Relaxed crystal structures

KNa2YI6 (R3), relaxed in r2SCAN+rVV10:
{"group": "R3", "cell": {"a": 7.967, "c": 21.999}, "sites": [["K", "3a", 0, 0, 0], ["Na", "3a", 0, 0, 0.1858], ["Na", "3a", 0, 0, 0.6982], ["Y", "3a", 0, 0, 0.5123], ["I", "9b", 0.016, 0.344, 0.104], ["I", "9b", 0.0534, 0.7033, 0.2643]]}

RbNa2YI6 (R3), relaxed in r2SCAN+rVV10:
{"group": "R3", "cell": {"a": 8.049, "c": 22.142}, "sites": [["Rb", "3a", 0, 0, 0], ["Na", "3a", 0, 0, 0.1897], ["Na", "3a", 0, 0, 0.7064], ["Y", "3a", 0, 0, 0.5198], ["I", "9b", 0.0149, 0.3478, 0.1123], ["I", "9b", 0.0741, 0.7281, 0.2721]]}

KNa2ScI6 (R3), relaxed in r2SCAN+rVV10:
{"group": "R3", "cell": {"a": 7.859, "c": 21.691}, "sites": [["K", "3a", 0, 0, 0], ["Na", "3a", 0, 0, 0.183], ["Na", "3a", 0, 0, 0.6968], ["Sc", "3a", 0, 0, 0.5109], ["I", "9b", 0.0285, 0.3584, 0.1027], ["I", "9b", 0.0542, 0.6947, 0.2584]]}

KLi2YI6 (R3), relaxed in r2SCAN+rVV10:
{"group": "R3", "cell": {"a": 7.743, "c": 21.258}, "sites": [["K", "3a", 0, 0, 0], ["Li", "3a", 0, 0, 0.1931], ["Li", "3a", 0, 0, 0.7002], ["Y", "3a", 0, 0, 0.5145], ["I", "9b", -0.0092, 0.3292, 0.1102], ["I", "9b", 0.0655, 0.7277, 0.2715]]}

KNa2YBr6 (R3), relaxed in r2SCAN+rVV10:
{"group": "R3", "cell": {"a": 7.418, "c": 20.237}, "sites": [["K", "3a", 0, 0, 0], ["Na", "3a", 0, 0, 0.1945], ["Na", "3a", 0, 0, 0.7082], ["Y", "3a", 0, 0, 0.5163], ["Br", "9b", 0.0178, 0.3403, 0.1101], ["Br", "9b", 0.0653, 0.7111, 0.2709]]}

YF3 (Pm-3m), relaxed in r2SCAN+rVV10:
{"group": "Pm-3m", "cell": {"a": 4.344}, "sites": [["Y", "1a", 0, 0, 0], ["F", "3d", 0.5, 0, 0]]}
